Relaxed surfaces of RhAuS2 (R3m)

Miller indices refer to the conventional cell with roughly a = 3.6 Å, c = 19.2 Å. A slab's termination, or an adsorbate's site, needn't be the most stable one. Unless it was free, the lattice is the bulk crystal's, which may come from another functional.

A (10-17) slab (7 Au, 7 Rh and 14 S atoms), relaxed in r2SCAN+rVV10 with the first 10 atoms held:
28
Lattice="3.5272 0 0 -1.7636 9.7029 0 0 0 28.8729" pbc="T T F"
Rh 0 2.909 11.577
S 1.764 1.379 11.733
S 0 6.781 13.388
Au 0 9.531 13.412
Rh 1.764 5.153 13.649
S 0 3.623 13.806
Au 0 2.072 15.485
S 1.764 9.025 15.461
Rh 0 7.397 15.722
S 1.764 5.867 15.878
S 0.001 9.624 7.157
S 0.001 6.52 7.31
Rh 1.765 8.052 7.424
Au 0.001 4.431 8.296
S 0 2.285 9.283
Rh 1.764 0.634 9.443
S 1.764 8.766 9.564
Au 1.764 6.558 10.311
S 1.764 4.516 11.405
S 1.762 1.734 17.597
Au 1.768 4.39 17.666
Rh -0.001 0.138 17.756
S -0.001 8.206 17.913
Au -0.002 6.169 19.251
Rh 1.76 2.472 19.82
S -0.003 0.831 20.067
S -0.003 3.975 20.181
Au 1.759 8.101 20.339

A (11-20) slab (7 Au, 7 Rh and 14 S atoms), relaxed in r2SCAN+rVV10 with the first 12 atoms held:
28
Lattice="6.1093 0 0 2.0364 6.5837 0 0 0 24.9216" pbc="T T F"
S 2.036 1.205 10.697
Au 6.109 3.053 10.697
S 6.109 5.339 10.697
Rh 2.036 6.492 10.697
S 5.091 1.205 12.461
Au 3.055 3.053 12.461
S 3.055 5.339 12.461
Rh 5.091 6.492 12.461
S 2.036 1.205 14.224
Au 6.109 3.053 14.224
S 6.109 5.339 14.224
Rh 2.036 6.492 14.224
S 1.963 1.006 7.048
S 6.156 5.152 7.199
Rh 2.035 6.343 7.296
Au 7.014 3.031 7.464
S 5.085 1.071 8.844
Rh 5.105 6.443 8.897
S 3.09 5.341 8.99
Au 2.738 3.155 9.588
Au 2.738 3.155 15.334
S 3.09 5.341 15.931
Rh 5.105 6.443 16.024
S 5.085 1.071 16.077
Au 7.014 3.031 17.457
Rh 2.035 6.343 17.625
S 6.156 5.152 17.723
S 1.963 1.006 17.874

A (10-17) slab (7 Au, 7 Rh and 14 S atoms), relaxed in r2SCAN+rVV10 with the first 12 atoms held:
28
Lattice="3.5272 0 0 -1.7636 9.7029 0 0 0 27.1936" pbc="T T F"
S 1.764 4.537 11.315
Au 1.764 7.287 11.34
Rh 0 2.909 11.577
S 1.764 1.379 11.733
S 0 6.781 13.388
Au 0 9.531 13.412
Rh 1.764 5.153 13.649
S 0 3.623 13.806
Au 0 2.072 15.485
S 1.764 9.025 15.461
Rh 0 7.397 15.722
S 1.764 5.867 15.878
Au 1.763 2.408 6.999
S 0 9.685 7.115
S 0 6.547 7.341
Rh 1.764 8.077 7.494
Au 0 4.344 8.151
S 0 2.25 9.334
Rh 1.764 0.605 9.481
S 1.764 8.791 9.639
Au 1.764 3.85 17.107
S 1.764 1.546 17.841
Rh 1.764 9.661 17.891
S 0 8.007 17.991
Au 0 5.825 18.973
Rh 1.764 2.228 19.963
S 0 3.774 20.057
S 0 0.628 20.188

A (1 0 -1 10) slab (14 Au, 14 Rh and 28 S atoms), relaxed in r2SCAN+rVV10 with the first 22 atoms held:
56
Lattice="3.5272 0 0 0 24.2504 0 0 0 25.9501" pbc="T T F"
S 0 4.075 10.933
S 0 16.2 10.933
Rh 1.764 2.516 11.469
Rh 1.764 14.641 11.469
S 0 1.034 11.885
S 0 13.16 11.885
Au 1.764 9.353 12.146
Au 1.764 21.478 12.146
S 1.764 6.64 12.592
S 1.764 18.765 12.592
Rh 0 5.081 13.128
Rh 0 17.206 13.128
S 1.764 3.6 13.543
S 1.764 15.725 13.543
Au 0 11.918 13.804
Au 0 24.044 13.804
S 0 9.205 14.25
S 0 21.33 14.25
Rh 1.764 7.646 14.786
Rh 1.764 19.771 14.786
S 0 6.165 15.202
S 0 18.29 15.202
S 0 10.936 7.672
S 0 22.928 7.704
Au 1.764 4.696 7.894
Au 0 2.755 8.074
S 0 19.899 8.192
S 0 7.93 8.301
Rh 1.764 9.439 8.278
Rh 1.764 21.412 8.259
Au 1.764 15.846 8.477
S 1.764 1.455 9.315
S 1.764 13.619 9.298
Au 0 17.913 9.341
Au 0 6.016 9.569
Rh 0 12.068 9.768
Rh 0 24.056 9.778
S 1.764 10.58 10.212
S 1.764 22.59 10.178
Au 1.764 13.963 15.068
Au 1.764 2.497 15.577
S 1.764 24.207 15.958
S 1.764 11.874 16.204
Rh 0 22.619 16.254
Rh 0 10.33 16.513
Au 0 16.344 16.584
S 1.764 21.098 16.801
Au 0 4.491 16.882
S 1.764 8.748 16.905
Au 1.764 6.526 17.786
Rh 1.764 1.102 17.956
S 0 14.489 17.983
Rh 1.764 12.954 18.157
S 0 2.645 18.29
S 0 23.824 18.352
S 0 11.417 18.654

A (10-14) slab (12 Au, 12 Rh and 24 S atoms), relaxed in r2SCAN+rVV10 with the first 20 atoms held:
48
Lattice="7.0544 0 0 0 7.7416 0 0 0 29.9264" pbc="T T F"
S 0 3.168 11.606
S 3.527 3.168 11.606
Au 0 5.811 12.365
Au 3.527 5.811 12.365
S 1.764 1.62 13.761
S 5.291 1.62 13.761
Rh 0 3.136 14.02
Rh 3.527 3.136 14.02
S 1.764 4.775 14.204
S 5.291 4.775 14.204
Au 1.764 7.418 14.963
Au 5.291 7.418 14.963
S 0 3.227 16.358
S 3.527 3.227 16.358
Rh 1.764 4.744 16.618
Rh 5.291 4.744 16.618
S 0 6.382 16.801
S 3.527 6.382 16.801
Au 0 1.283 17.561
Au 3.527 1.283 17.561
Au 0 2.784 7.954
S 1.787 6.324 8.392
S 5.268 6.324 8.392
Rh 3.527 0.006 8.827
Au 2.119 4.099 8.872
Au 4.935 4.099 8.872
Rh 0 7.671 8.94
S 1.865 1.653 9.046
S 5.189 1.653 9.046
S 3.527 0.018 11.143
S 0 0.03 11.201
Rh 1.757 1.547 11.429
Rh 5.298 1.547 11.429
S 1.77 4.906 18.951
S 5.284 4.906 18.951
Rh 0 6.45 19.24
Rh 3.527 6.486 19.188
S 1.738 0.287 19.504
S 5.317 0.287 19.504
Au 2.186 3.114 20.372
Au 4.868 3.114 20.372
S 0 6.325 21.617
S 3.527 6.412 21.559
Rh 1.797 0.237 21.767
Rh 5.257 0.237 21.767
Au 0 3.96 21.939
S 3.527 1.807 22.033
S 0 1.675 22.393
